Relaxed structures from a DFT study of the Frank partial of interstitial type in GaP (F-43m)

They can include metastable forms and reference structures, such as a clean host or a free molecule. Learned potentials proposed many of the starting structures, and made any amorphous part.

A clean dipole's atoms and cell (156 Ga and 156 P atoms), relaxed in r2SCAN:
312
Lattice="20.0597 -20.3858 0.0349 20.2853 20.3858 -0.0682 0 0 7.7104" pbc="T T T"
Ga 25.384 -12.455 0.019
P 18.654 -9.783 0.028
Ga 14.125 -9.171 0.022
Ga 20.91 -9.044 0.04
P 9.706 -4.098 0.031
P 23.408 5.918 0.023
Ga 18.848 6.693 0.038
Ga 25.648 6.791 -0.007
P 18.872 9.052 -0.001
P 25.664 9.193 -0.041
Ga 21.126 9.803 -0.022
Ga 14.38 10.068 0.02
P 14.388 12.418 -0.015
Ga 16.668 13.004 -0.045
P 25.396 -10.102 0.053
Ga 27.693 -9.582 0.084
P 27.682 -7.197 0.097
P 14.158 -6.777 0.057
P 20.938 -6.687 0.072
Ga 29.963 -6.643 0.118
Ga 23.221 -6.009 0.085
Ga 16.395 -5.902 0.069
P 23.268 -3.628 0.114
P 16.428 -3.521 0.109
Ga 25.559 -2.943 0.134
Ga 11.826 -2.802 0.122
Ga 18.707 -2.741 0.109
P 18.779 -0.367 0.144
Ga 21.053 0.38 0.141
P 21.114 2.755 0.086
P 27.998 2.789 0.065
P 14.236 2.899 0.11
Ga 23.396 3.533 0.075
Ga 16.522 3.616 0.096
Ga 9.805 4.152 0.061
P 16.568 5.994 0.057
P 9.823 6.561 0.069
Ga 12.097 7.14 0.072
P 12.09 9.524 0.059
P 29.976 -4.246 0.173
P 25.56 -0.513 0.212
Ga 14.226 0.474 0.227
P 11.967 -0.296 0.311
Ga 27.827 0.225 0.332
Ga 31.486 1.536 1.437
P 6.019 1.13 1.599
P 8.301 -1.427 1.718
Ga 6.034 -1.144 1.708
Ga 33.715 -1.086 1.72
P 33.757 1.198 1.675
Ga 37.877 2.003 1.743
P 22.157 18.412 1.717
Ga 19.993 19.221 1.735
P 19.734 -19.212 1.818
P 35.842 -1.927 1.775
Ga 3.892 1.96 1.75
P 31.272 3.799 1.816
Ga 33.394 4.876 1.804
Ga 26.679 13.249 1.843
P 19.996 15.269 1.818
Ga 22.2 16.065 1.802
P 24.131 -16.117 1.885
P 17.545 -16.037 1.871
Ga 19.745 -15.248 1.88
P 26.476 -13.31 1.947
P 13.084 -13.185 1.908
P 19.755 -12.91 1.918
Ga 15.271 -12.233 1.916
Ga 21.997 -12.19 1.93
P 15.282 -9.874 1.948
Ga 10.801 -9.566 1.921
P 10.861 -7.176 1.922
P 6.378 -4.815 1.885
P 33.385 -4.776 1.896
Ga 35.675 -4.243 1.868
Ga 6.384 4.738 1.853
P 26.805 6.041 1.923
Ga 22.257 6.682 1.948
Ga 28.899 7.271 1.852
P 22.271 9.049 1.908
P 15.469 9.196 1.949
P 28.961 9.653 1.855
Ga 17.747 9.846 1.924
Ga 24.501 9.902 1.886
P 17.764 12.193 1.884
P 24.505 12.264 1.855
Ga 20.007 12.926 1.862
Ga 13.3 13.277 1.911
P 28.781 -10.496 2.015
P 22.02 -9.849 1.965
Ga 24.303 -9.235 1.98
Ga 17.515 -9.029 1.96
P 31.051 -7.565 2.033
P 24.321 -6.868 2.009
P 17.54 -6.665 1.994
Ga 26.608 -6.271 2.027
Ga 12.997 -6.034 1.982
Ga 19.805 -5.898 2.003
Ga 8.485 -3.693 2.021
P 13.018 -3.595 2.024
P 19.849 -3.53 2.035
Ga 22.138 -2.804 2.045
Ga 15.281 -2.727 2.039
P 24.551 2.74 2.01
P 17.675 2.809 2.023
P 10.8 3.082 2.034
Ga 19.962 3.542 2.009
Ga 26.824 3.588 1.983
Ga 13.108 3.765 2.027
P 19.992 5.91 1.968
P 13.154 6.183 2.002
Ga 15.443 6.824 1.981
Ga 8.734 7.505 1.981
Ga 11.003 10.44 1.988
P 26.637 -3.867 2.055
Ga 28.923 -3.267 2.133
P 22.183 -0.424 2.078
P 15.387 -0.332 2.121
Ga 24.451 0.34 2.115
Ga 17.646 0.431 2.074
P 28.855 -0.828 2.316
Ga 10.918 0.611 2.353
Ga 30.843 0.022 3.302
P 8.743 -0.186 3.407
P 5.016 -1.919 3.637
P 32.503 -1.621 3.647
Ga 7.102 1.583 3.577
Ga 34.736 1.981 3.615
Ga 20.755 -18.394 3.734
Ga 2.854 -1.155 3.721
Ga 36.877 -1.137 3.699
P 2.834 1.165 3.664
P 36.887 1.188 3.669
P 34.571 4.28 3.726
P 23.294 15.295 3.741
Ga 18.915 16.071 3.742
P 18.97 18.419 3.671
P 20.82 -16.049 3.803
Ga 16.461 -15.259 3.804
Ga 23.045 -15.317 3.809
P 16.427 -12.929 3.84
Ga 5.176 -4.216 3.793
Ga 32.295 -3.921 3.821
P 7.476 3.871 3.777
Ga 30.018 4.238 3.764
P 30.049 6.637 3.77
Ga 25.647 6.789 3.849
Ga 32.183 7.798 3.767
P 25.664 9.19 3.815
Ga 21.124 9.802 3.833
Ga 27.813 10.292 3.788
P 21.124 12.152 3.795
P 14.389 12.418 3.839
P 27.872 12.658 3.77
Ga 16.669 13.005 3.809
Ga 23.343 12.962 3.779
P 16.69 15.333 3.762
P 23.091 -12.995 3.852
Ga 25.382 -12.446 3.87
Ga 18.648 -12.131 3.85
P 11.949 -10.215 3.853
P 25.395 -10.096 3.906
P 18.656 -9.784 3.884
Ga 27.694 -9.583 3.941
Ga 14.119 -9.166 3.875
Ga 20.911 -9.045 3.896
P 14.15 -6.77 3.909
P 20.939 -6.688 3.927
Ga 9.729 -6.572 3.871
Ga 23.222 -6.01 3.94
Ga 16.39 -5.9 3.924
P 9.8 -4.187 3.883
P 21.112 2.755 3.943
P 27.998 2.79 3.919
Ga 23.396 3.532 3.932
Ga 16.527 3.618 3.944
Ga 9.806 4.164 3.921
P 23.408 5.917 3.879
P 16.569 5.995 3.911
P 9.817 6.566 3.917
Ga 18.848 6.693 3.891
Ga 12.095 7.139 3.924
P 18.871 9.052 3.854
P 12.09 9.523 3.911
Ga 14.38 10.068 3.874
P 27.682 -7.197 3.953
Ga 29.963 -6.643 3.974
P 29.975 -4.246 4.029
P 23.269 -3.629 3.969
P 16.42 -3.519 3.965
Ga 11.892 -2.854 3.979
Ga 25.56 -2.943 3.989
Ga 18.702 -2.74 3.965
P 18.772 -0.366 4.003
Ga 21.049 0.379 3.998
P 14.242 2.902 3.965
P 25.561 -0.513 4.066
Ga 14.274 0.482 4.064
P 12.046 -0.334 4.185
Ga 27.828 0.226 4.187
Ga 31.481 1.537 5.289
P 8.349 -1.195 5.393
Ga 5.997 -1.097 5.531
P 5.885 1.163 5.496
P 33.751 1.198 5.53
P 35.844 -1.928 5.627
Ga 33.716 -1.087 5.573
Ga 3.778 1.981 5.609
Ga 37.895 2.003 5.599
P 22.143 18.413 5.588
Ga 19.986 19.226 5.6
P 19.759 -19.207 5.673
P 24.113 -16.108 5.737
P 17.549 -16.037 5.728
Ga 19.749 -15.251 5.738
P 6.421 -4.75 5.717
Ga 35.675 -4.244 5.721
P 31.27 3.801 5.67
Ga 6.369 4.744 5.69
Ga 33.392 4.879 5.656
Ga 28.899 7.266 5.709
P 28.962 9.645 5.714
Ga 24.509 9.916 5.74
P 17.768 12.201 5.74
P 24.522 12.286 5.706
Ga 20.008 12.929 5.719
Ga 26.705 13.288 5.691
P 19.994 15.27 5.676
Ga 22.195 16.066 5.663
P 26.469 -13.306 5.794
P 13.081 -13.181 5.759
P 19.757 -12.912 5.774
Ga 15.269 -12.232 5.77
Ga 22 -12.194 5.786
P 15.281 -9.872 5.799
P 22.021 -9.852 5.821
Ga 10.805 -9.582 5.792
Ga 24.304 -9.237 5.838
Ga 17.514 -9.029 5.813
P 10.87 -7.2 5.806
P 17.539 -6.664 5.847
Ga 12.999 -6.043 5.846
P 33.385 -4.778 5.751
Ga 8.556 -3.596 5.755
Ga 26.824 3.587 5.838
P 19.991 5.911 5.823
P 26.805 6.038 5.779
Ga 22.258 6.686 5.803
Ga 15.467 6.853 5.835
Ga 8.73 7.494 5.838
P 22.275 9.056 5.763
P 15.482 9.217 5.804
Ga 17.756 9.857 5.779
Ga 11.002 10.434 5.843
Ga 13.3 13.275 5.766
P 28.78 -10.504 5.871
P 31.05 -7.569 5.888
P 24.321 -6.869 5.866
Ga 26.608 -6.27 5.882
Ga 19.805 -5.897 5.857
P 26.636 -3.866 5.911
P 13.014 -3.609 5.915
P 19.85 -3.53 5.888
Ga 22.138 -2.805 5.899
Ga 15.275 -2.73 5.902
P 22.185 -0.424 5.931
Ga 17.635 0.43 5.936
P 24.552 2.739 5.865
P 17.667 2.808 5.88
P 10.896 3.204 5.867
Ga 19.957 3.542 5.865
Ga 13.167 3.842 5.882
P 13.189 6.236 5.856
Ga 28.922 -3.266 5.989
P 15.369 -0.335 5.991
Ga 24.453 0.339 5.97
Ga 11.013 0.781 6.08
P 28.856 -0.827 6.171
P 8.952 0.176 6.894
Ga 30.844 0.023 7.158
Ga 7.168 1.649 7.328
P 5.072 -1.923 7.489
P 32.505 -1.621 7.502
P 36.885 1.189 7.517
Ga 34.734 1.984 7.466
P 18.958 18.418 7.528
Ga 20.756 -18.398 7.613
Ga 5.206 -4.221 7.641
Ga 2.895 -1.157 7.564
Ga 36.868 -1.136 7.555
P 2.836 1.164 7.557
P 7.468 3.922 7.615
Ga 30.019 4.235 7.621
P 34.568 4.283 7.579
P 30.05 6.633 7.627
Ga 32.187 7.788 7.626
Ga 27.811 10.301 7.639
P 21.128 12.154 7.649
P 27.867 12.671 7.625
Ga 23.348 12.964 7.631
P 16.686 15.332 7.618
P 23.313 15.299 7.592
Ga 18.91 16.07 7.598
P 20.823 -16.052 7.664
Ga 16.459 -15.258 7.657
Ga 23.048 -15.318 7.674
P 23.092 -12.996 7.712
P 16.426 -12.928 7.694
Ga 18.647 -12.13 7.704
P 11.959 -10.229 7.714
Ga 9.699 -6.507 7.705
Ga 32.295 -3.921 7.676

A clean dipole's atoms and cell (156 Ga and 156 P atoms), relaxed in r2SCAN:
312
Lattice="20.0587 -20.3867 0.0485 20.2797 20.3867 -0.0487 0 0 7.7104" pbc="T T T"
P 19.217 -9.79 0.032
Ga 21.472 -9.051 0.047
P 10.362 -4.194 0.025
P 23.966 5.912 0.035
Ga 19.408 6.688 0.043
Ga 26.205 6.783 0.007
P 19.43 9.046 0.007
Ga 21.683 9.797 -0.012
Ga 14.94 10.063 0.023
P 14.948 12.413 -0.011
P 25.955 -10.102 0.06
Ga 28.253 -9.589 0.097
P 28.241 -7.203 0.11
P 14.711 -6.776 0.054
P 21.5 -6.694 0.078
Ga 30.522 -6.649 0.133
Ga 23.782 -6.016 0.094
Ga 16.951 -5.906 0.071
P 23.829 -3.635 0.123
P 16.981 -3.525 0.113
Ga 12.453 -2.86 0.124
Ga 26.119 -2.949 0.145
Ga 19.262 -2.746 0.115
P 21.671 2.749 0.096
P 28.556 2.784 0.078
P 14.802 2.896 0.112
Ga 23.954 3.526 0.087
Ga 17.087 3.612 0.094
Ga 10.367 4.158 0.065
P 17.129 5.99 0.061
P 10.378 6.56 0.061
Ga 12.655 7.133 0.07
P 12.65 9.517 0.058
P 30.534 -4.253 0.188
P 26.12 -0.519 0.222
P 19.332 -0.372 0.154
Ga 21.608 0.374 0.151
Ga 14.834 0.476 0.212
P 12.607 -0.34 0.33
Ga 28.387 0.219 0.345
P 8.911 -1.201 1.534
Ga 32.038 1.532 1.453
P 6.446 1.157 1.635
Ga 6.559 -1.103 1.669
Ga 34.273 -1.093 1.739
P 34.308 1.192 1.696
Ga 4.339 1.975 1.746
P 20.321 -19.213 1.822
Ga 18.172 -18.39 1.814
P 2.422 -1.979 1.793
P 36.401 -1.934 1.794
P 31.827 3.796 1.831
P 4.615 4.272 1.84
Ga 6.931 4.739 1.829
Ga 33.949 4.874 1.82
Ga 27.262 13.282 1.85
P 20.552 15.265 1.831
Ga 16.174 16.137 1.839
Ga 22.753 16.061 1.82
Ga 20.544 19.222 1.755
P 18.111 -16.044 1.874
Ga 20.311 -15.257 1.886
P 27.028 -13.312 1.947
P 13.643 -13.187 1.902
P 20.318 -12.918 1.923
Ga 15.831 -12.238 1.915
Ga 22.561 -12.201 1.936
P 15.842 -9.878 1.945
Ga 11.367 -9.588 1.935
P 11.432 -7.207 1.949
P 6.984 -4.756 1.856
P 33.943 -4.784 1.914
Ga 9.118 -3.602 1.897
P 27.363 6.032 1.937
Ga 29.457 7.26 1.87
P 22.834 9.05 1.918
P 29.519 9.64 1.874
Ga 18.315 9.852 1.932
Ga 25.066 9.91 1.897
P 18.327 12.196 1.892
P 25.079 12.28 1.864
Ga 20.567 12.924 1.873
Ga 13.859 13.27 1.915
P 29.339 -10.51 2.028
P 22.581 -9.858 1.972
Ga 24.864 -9.243 1.991
Ga 18.075 -9.035 1.961
P 31.609 -7.575 2.048
P 24.88 -6.876 2.02
P 18.1 -6.67 1.995
Ga 27.167 -6.276 2.039
Ga 13.56 -6.049 1.991
Ga 20.366 -5.903 2.007
P 20.41 -3.536 2.038
Ga 15.836 -2.736 2.05
P 25.11 2.733 2.021
P 18.226 2.802 2.03
P 11.457 3.198 2.012
Ga 20.516 3.536 2.018
Ga 27.383 3.581 1.996
Ga 13.727 3.836 2.029
P 20.55 5.905 1.976
P 13.749 6.23 2.003
Ga 22.816 6.68 1.958
Ga 16.027 6.848 1.985
Ga 9.291 7.489 1.982
P 16.041 9.211 1.954
Ga 11.562 10.429 1.989
P 27.195 -3.873 2.067
P 13.575 -3.615 2.06
Ga 29.481 -3.272 2.148
Ga 22.698 -2.81 2.052
P 22.745 -0.43 2.085
P 15.929 -0.341 2.139
Ga 25.012 0.333 2.125
Ga 18.195 0.424 2.086
Ga 11.575 0.775 2.225
P 29.415 -0.834 2.33
P 9.511 0.171 3.033
Ga 31.402 0.017 3.321
Ga 7.729 1.644 3.467
P 5.635 -1.929 3.627
Ga 35.291 1.978 3.631
P 33.063 -1.627 3.667
Ga 3.458 -1.163 3.701
Ga 37.425 -1.142 3.722
P 3.398 1.158 3.694
P 37.442 1.183 3.684
P 35.125 4.277 3.743
P 23.87 15.294 3.748
P 19.516 18.413 3.682
Ga 21.317 -18.405 3.763
P 21.384 -16.059 3.812
Ga 17.021 -15.265 3.804
Ga 23.609 -15.324 3.824
P 16.988 -12.934 3.84
Ga 12.464 -12.604 3.838
P 8.144 -7.721 3.833
Ga 10.261 -6.513 3.847
Ga 5.769 -4.227 3.781
Ga 32.854 -3.927 3.839
P 8.029 3.917 3.754
Ga 30.577 4.23 3.782
P 30.607 6.627 3.788
P 26.221 9.188 3.827
Ga 21.684 9.797 3.843
Ga 28.368 10.296 3.799
P 21.686 12.149 3.804
P 14.948 12.413 3.845
Ga 17.227 12.999 3.817
Ga 23.906 12.959 3.788
P 17.245 15.327 3.771
Ga 19.468 16.065 3.752
P 23.652 -13.003 3.863
Ga 25.945 -12.461 3.883
Ga 19.208 -12.136 3.852
P 12.521 -10.235 3.857
P 25.956 -10.108 3.917
P 19.215 -9.789 3.886
Ga 14.687 -9.177 3.878
Ga 21.471 -9.05 3.901
P 14.719 -6.783 3.912
P 21.498 -6.693 3.933
Ga 23.781 -6.015 3.949
Ga 16.956 -5.908 3.927
P 10.267 -4.104 3.884
P 21.673 2.749 3.949
P 28.556 2.783 3.934
Ga 23.955 3.527 3.941
Ga 10.366 4.146 3.915
P 23.967 5.912 3.889
P 17.127 5.989 3.917
P 10.383 6.555 3.923
Ga 19.407 6.688 3.901
Ga 26.206 6.785 3.861
Ga 12.657 7.134 3.929
P 19.431 9.047 3.862
P 12.65 9.518 3.916
Ga 14.94 10.063 3.88
Ga 28.253 -9.589 3.951
P 28.241 -7.203 3.964
Ga 30.522 -6.649 3.987
P 30.534 -4.253 4.043
P 23.828 -3.635 3.978
P 16.989 -3.527 3.967
Ga 26.119 -2.949 4.001
Ga 12.387 -2.808 3.977
Ga 19.267 -2.747 3.97
P 19.338 -0.373 4.005
Ga 21.612 0.374 4.004
P 14.796 2.893 3.968
Ga 17.082 3.61 3.956
P 26.119 -0.519 4.078
Ga 14.786 0.468 4.085
P 12.527 -0.302 4.167
Ga 28.386 0.219 4.201
Ga 32.044 1.531 5.31
P 6.582 1.124 5.448
P 2.435 -1.98 5.633
P 8.866 -1.433 5.568
Ga 6.599 -1.15 5.556
Ga 34.272 -1.092 5.596
P 34.314 1.193 5.551
Ga 4.455 1.954 5.598
Ga 20.551 19.217 5.601
P 20.296 -19.219 5.678
Ga 18.154 -18.389 5.668
P 18.107 -16.043 5.728
Ga 20.307 -15.255 5.739
P 6.941 -4.821 5.735
P 36.4 -1.933 5.652
P 31.829 3.794 5.687
P 4.633 4.263 5.697
Ga 6.945 4.733 5.703
Ga 33.951 4.871 5.678
Ga 29.456 7.265 5.722
P 29.518 9.648 5.725
P 18.323 12.188 5.747
P 25.062 12.259 5.722
Ga 20.565 12.921 5.727
Ga 27.236 13.243 5.712
P 20.554 15.263 5.683
Ga 16.174 16.138 5.695
Ga 22.758 16.06 5.668
P 27.036 -13.316 5.811
P 13.646 -13.191 5.762
P 20.316 -12.917 5.777
Ga 15.833 -12.24 5.772
Ga 22.558 -12.197 5.791
P 15.844 -9.88 5.804
P 22.58 -9.855 5.826
Ga 11.363 -9.572 5.775
Ga 24.864 -9.242 5.844
Ga 18.076 -9.036 5.818
P 11.423 -7.182 5.775
Ga 13.558 -6.04 5.837
P 33.943 -4.782 5.77
P 20.551 5.904 5.831
P 27.362 6.035 5.792
Ga 22.816 6.676 5.813
Ga 16.003 6.818 5.841
Ga 9.294 7.499 5.834
P 22.829 9.043 5.774
P 16.028 9.19 5.809
Ga 18.306 9.841 5.787
Ga 25.059 9.896 5.754
Ga 11.563 10.434 5.844
Ga 13.86 13.272 5.771
P 29.34 -10.503 5.882
P 31.609 -7.571 5.903
P 24.88 -6.875 5.874
P 18.1 -6.671 5.853
Ga 27.168 -6.277 5.894
Ga 20.366 -5.904 5.864
P 27.196 -3.873 5.922
Ga 9.046 -3.699 5.874
P 13.579 -3.601 5.879
P 20.409 -3.536 5.896
Ga 22.697 -2.81 5.908
Ga 15.842 -2.733 5.897
P 22.743 -0.429 5.941
Ga 18.206 0.426 5.935
P 25.109 2.734 5.876
P 18.235 2.803 5.883
P 11.361 3.077 5.889
Ga 20.521 3.536 5.872
Ga 27.382 3.582 5.851
Ga 13.668 3.759 5.885
P 13.714 6.178 5.859
Ga 29.482 -3.273 6.003
P 15.947 -0.338 5.979
Ga 25.011 0.334 5.981
P 29.414 -0.834 6.185
Ga 11.478 0.605 6.209
Ga 31.401 0.017 7.175
P 9.305 -0.192 7.258
Ga 7.664 1.577 7.428
P 5.579 -1.925 7.485
P 33.061 -1.627 7.523
P 3.396 1.16 7.511
P 37.444 1.182 7.546
Ga 35.292 1.975 7.491
P 19.528 18.414 7.536
Ga 21.317 -18.4 7.593
Ga 5.739 -4.222 7.642
Ga 3.417 -1.161 7.568
Ga 37.434 -1.143 7.576
P 8.037 3.866 7.627
Ga 30.576 4.233 7.635
P 35.127 4.274 7.6
P 30.606 6.631 7.641
Ga 23.901 12.957 7.646
P 17.248 15.328 7.625
P 23.852 15.29 7.608
Ga 19.473 16.066 7.607
P 21.381 -16.056 7.663
Ga 17.023 -15.266 7.661
Ga 23.606 -15.323 7.67
P 23.652 -13.001 7.713
P 16.989 -12.936 7.697
Ga 12.46 -12.594 7.689
Ga 25.942 -12.452 7.734
Ga 19.209 -12.137 7.709
P 12.511 -10.221 7.707
Ga 14.681 -9.172 7.731
P 8.149 -7.734 7.689
Ga 10.292 -6.579 7.724
Ga 32.853 -3.928 7.694
P 26.222 9.185 7.684
Ga 28.37 10.287 7.659
P 21.682 12.147 7.66
Ga 17.228 13 7.671

A clean dipole's atoms and cell (156 Ga and 156 P atoms), relaxed in r2SCAN:
312
Lattice="20.0606 -20.3853 -0.1489 20.2876 20.3853 -0.3372 0 0 7.7104" pbc="T T T"
Ga 27.978 -9.587 -0.284
P 27.966 -7.201 -0.27
Ga 30.247 -6.647 -0.271
P 21.396 2.75 -0.252
P 28.282 2.787 -0.284
Ga 23.68 3.528 -0.262
P 23.692 5.913 -0.294
Ga 25.932 6.785 -0.336
P 25.949 9.186 -0.349
Ga 23.627 12.957 -0.343
P 23.579 15.291 -0.34
P 21.104 -16.053 -0.169
Ga 23.329 -15.321 -0.167
P 23.375 -12.999 -0.193
Ga 25.666 -12.45 -0.215
P 25.679 -10.1 -0.236
Ga 21.195 -9.049 -0.211
P 21.223 -6.692 -0.222
Ga 23.506 -6.014 -0.235
P 30.26 -4.251 -0.205
P 23.553 -3.633 -0.229
Ga 25.844 -2.946 -0.224
Ga 21.333 0.375 -0.227
P 12.374 9.518 -0.178
Ga 21.039 -18.398 -0.13
P 7.87 -7.732 -0.054
P 25.845 -0.517 -0.146
Ga 5.459 -4.221 -0.013
Ga 3.137 -1.159 0.035
Ga 28.112 0.222 -0.026
P 7.759 3.867 -0.024
P 5.299 -1.923 0.118
P 3.117 1.162 0.076
Ga 7.385 1.579 0.171
P 9.026 -0.191 0.343
Ga 31.771 1.531 1.075
P 34.042 1.194 1.315
P 36.128 -1.932 1.413
Ga 34.001 -1.091 1.354
Ga 11.201 0.606 1.386
Ga 38.163 1.998 1.397
Ga 33.68 4.871 1.425
P 33.67 -4.781 1.506
Ga 35.96 -4.248 1.475
P 31.558 3.795 1.454
Ga 29.184 7.266 1.502
P 29.246 9.649 1.519
Ga 26.964 13.244 1.542
P 29.065 -10.501 1.634
P 31.335 -7.57 1.638
P 15.67 -0.337 1.614
Ga 27.108 3.584 1.637
P 27.089 6.037 1.591
Ga 22.541 6.677 1.636
P 22.555 9.044 1.62
Ga 24.786 9.897 1.583
P 18.048 12.188 1.643
P 24.789 12.259 1.579
Ga 20.291 12.921 1.616
P 20.281 15.264 1.608
Ga 22.485 16.06 1.598
Ga 20.279 19.216 1.602
P 26.76 -13.313 1.704
P 20.039 -12.914 1.746
Ga 22.281 -12.194 1.732
P 22.304 -9.853 1.716
Ga 24.587 -9.239 1.695
Ga 17.799 -9.034 1.735
P 24.605 -6.872 1.69
P 17.823 -6.669 1.719
Ga 26.892 -6.275 1.667
Ga 13.28 -6.039 1.749
Ga 20.089 -5.902 1.706
P 26.921 -3.871 1.694
Ga 8.767 -3.698 1.735
P 13.301 -3.6 1.714
P 20.133 -3.535 1.693
Ga 22.421 -2.808 1.699
Ga 15.564 -2.732 1.692
P 22.467 -0.428 1.712
Ga 17.93 0.427 1.663
P 24.835 2.736 1.67
P 17.959 2.804 1.681
P 11.084 3.077 1.705
Ga 20.245 3.538 1.676
Ga 13.392 3.76 1.698
P 20.277 5.905 1.662
P 13.438 6.178 1.718
Ga 15.727 6.819 1.691
P 15.753 9.191 1.69
Ga 18.031 9.841 1.657
Ga 13.584 13.272 1.687
P 20.017 -19.216 1.78
P 17.829 -16.041 1.753
Ga 20.029 -15.252 1.756
P 13.367 -13.189 1.784
Ga 15.555 -12.238 1.762
P 15.566 -9.878 1.756
Ga 11.084 -9.57 1.816
P 11.145 -7.181 1.827
Ga 29.207 -3.271 1.76
Ga 24.736 0.336 1.758
Ga 9.017 7.5 1.771
Ga 11.287 10.435 1.76
P 6.661 -4.819 1.892
P 4.355 4.264 1.905
Ga 6.667 4.734 1.901
P 2.155 -1.978 1.972
P 8.585 -1.431 2.032
Ga 6.318 -1.148 2.046
P 29.139 -0.832 1.955
Ga 4.175 1.956 1.992
P 6.303 1.127 2.15
Ga 31.129 0.017 2.94
P 32.791 -1.625 3.282
Ga 37.154 -1.141 3.342
P 37.17 1.184 3.321
Ga 35.019 1.979 3.256
P 34.854 4.278 3.349
Ga 32.58 -3.926 3.435
P 12.249 -0.301 3.428
Ga 30.304 4.231 3.405
P 30.336 6.629 3.415
Ga 32.473 7.783 3.381
Ga 14.508 0.469 3.507
Ga 25.932 6.787 3.521
P 25.948 9.189 3.507
Ga 28.095 10.297 3.455
P 21.412 12.149 3.541
Ga 23.632 12.959 3.515
P 23.597 15.294 3.519
Ga 19.194 16.065 3.534
P 19.243 18.414 3.521
Ga 25.668 -12.459 3.636
P 25.681 -10.106 3.618
Ga 27.977 -9.587 3.573
Ga 21.194 -9.048 3.645
P 27.966 -7.201 3.587
P 21.222 -6.691 3.633
Ga 30.247 -6.647 3.585
Ga 23.505 -6.013 3.621
Ga 16.678 -5.907 3.647
P 23.552 -3.632 3.626
P 16.712 -3.525 3.62
Ga 25.843 -2.946 3.631
Ga 12.109 -2.807 3.618
Ga 18.991 -2.745 3.621
P 19.062 -0.371 3.599
Ga 21.337 0.375 3.631
P 21.398 2.751 3.605
P 28.282 2.786 3.57
P 14.52 2.894 3.614
Ga 23.681 3.528 3.595
Ga 16.806 3.611 3.606
P 23.693 5.914 3.562
P 16.852 5.99 3.614
Ga 19.132 6.688 3.59
P 19.156 9.047 3.581
Ga 21.41 9.798 3.551
Ga 14.664 10.063 3.621
P 14.672 12.413 3.609
Ga 16.952 12.999 3.572
P 16.97 15.327 3.551
Ga 21.039 -18.402 3.701
P 21.107 -16.056 3.682
Ga 16.742 -15.262 3.682
Ga 23.332 -15.322 3.678
P 23.376 -13 3.657
P 16.71 -12.932 3.688
Ga 18.931 -12.134 3.675
P 12.243 -10.233 3.726
P 18.938 -9.787 3.663
Ga 14.408 -9.175 3.687
P 14.441 -6.782 3.669
P 30.261 -4.251 3.65
P 9.988 -4.102 3.723
P 25.844 -0.517 3.709
Ga 10.088 4.147 3.682
P 10.107 6.556 3.677
Ga 12.381 7.134 3.654
P 12.374 9.518 3.674
P 7.864 -7.718 3.802
Ga 9.981 -6.511 3.759
Ga 5.488 -4.226 3.848
Ga 28.112 0.222 3.828
P 7.751 3.918 3.849
Ga 3.178 -1.162 3.903
P 3.118 1.159 3.894
P 5.356 -1.927 3.977
Ga 7.452 1.644 4.131
P 9.234 0.168 4.565
Ga 31.766 1.532 4.93
Ga 34.002 -1.092 5.21
P 34.036 1.193 5.171
Ga 35.961 -4.249 5.331
P 36.13 -1.932 5.271
Ga 38.18 1.998 5.252
P 31.556 3.796 5.31
Ga 33.678 4.874 5.283
P 33.67 -4.783 5.362
Ga 11.297 0.775 5.37
P 27.09 6.034 5.445
Ga 29.184 7.261 5.355
P 29.247 9.641 5.369
Ga 24.793 9.911 5.439
P 24.806 12.281 5.438
Ga 26.989 13.283 5.404
Ga 22.48 16.061 5.446
Ga 20.271 19.221 5.448
P 29.064 -10.508 5.488
Ga 24.588 -9.241 5.548
P 31.335 -7.573 5.493
P 24.605 -6.873 5.544
Ga 26.892 -6.274 5.522
P 26.92 -3.87 5.549
P 13.297 -3.613 5.533
Ga 15.559 -2.735 5.539
P 15.652 -0.34 5.454
Ga 17.918 0.425 5.511
P 24.836 2.735 5.525
P 17.951 2.803 5.534
Ga 20.241 3.537 5.53
Ga 27.109 3.583 5.492
P 20.275 5.906 5.517
Ga 22.542 6.681 5.491
Ga 15.751 6.848 5.546
P 22.56 9.051 5.475
P 15.766 9.212 5.545
Ga 18.04 9.852 5.511
P 18.052 12.196 5.497
Ga 20.292 12.924 5.47
Ga 13.583 13.27 5.542
P 20.279 15.265 5.459
P 20.042 -19.21 5.636
P 17.833 -16.041 5.607
Ga 20.033 -15.255 5.609
P 26.753 -13.31 5.568
P 13.364 -13.185 5.644
P 20.041 -12.916 5.6
Ga 15.553 -12.236 5.619
Ga 22.284 -12.198 5.587
P 15.564 -9.876 5.615
P 22.305 -9.856 5.571
Ga 17.798 -9.033 5.592
P 17.823 -6.668 5.576
Ga 13.282 -6.048 5.594
Ga 20.089 -5.902 5.562
P 20.134 -3.535 5.551
Ga 29.207 -3.27 5.615
Ga 22.422 -2.809 5.556
P 22.47 -0.428 5.569
Ga 24.737 0.335 5.614
P 11.18 3.199 5.583
Ga 13.45 3.836 5.554
P 13.473 6.23 5.575
Ga 9.013 7.49 5.624
Ga 11.285 10.429 5.615
Ga 11.088 -9.586 5.655
P 11.154 -7.205 5.653
Ga 8.838 -3.601 5.713
P 6.703 -4.754 5.771
P 2.141 -1.977 5.811
P 29.138 -0.831 5.809
Ga 4.061 1.976 5.843
P 4.337 4.273 5.763
Ga 6.653 4.74 5.775
Ga 6.28 -1.101 5.934
P 6.168 1.159 5.962
P 8.631 -1.2 6.068
Ga 31.128 0.017 6.796
P 32.789 -1.625 7.137
Ga 35.021 1.976 7.107
Ga 37.163 -1.142 7.199
P 37.173 1.183 7.17
P 34.856 4.276 7.202
Ga 32.469 7.793 7.241
Ga 32.579 -3.927 7.29
P 12.33 -0.339 7.265
Ga 30.304 4.234 7.262
P 30.334 6.633 7.272
Ga 28.098 10.288 7.305
Ga 14.557 0.477 7.38
Ga 19.133 6.688 7.448
P 19.155 9.047 7.436
Ga 21.408 9.797 7.406
P 21.408 12.148 7.395
Ga 16.953 13 7.428
P 16.974 15.328 7.407
Ga 19.199 16.066 7.39
P 19.255 18.414 7.378
Ga 16.744 -15.263 7.535
P 16.711 -12.933 7.542
Ga 18.932 -12.135 7.528
P 18.94 -9.788 7.517
Ga 14.403 -9.17 7.545
P 14.433 -6.775 7.528
Ga 16.674 -5.904 7.503
P 16.704 -3.523 7.474
Ga 12.175 -2.859 7.471
Ga 18.985 -2.744 7.475
P 19.056 -0.37 7.45
P 14.526 2.897 7.47
Ga 16.811 3.613 7.468
Ga 10.09 4.159 7.532
P 16.853 5.99 7.47
P 10.101 6.562 7.54
Ga 12.379 7.134 7.513
Ga 14.664 10.063 7.478
P 14.673 12.413 7.466
P 12.233 -10.219 7.587
Ga 10.013 -6.578 7.593
P 10.083 -4.193 7.582
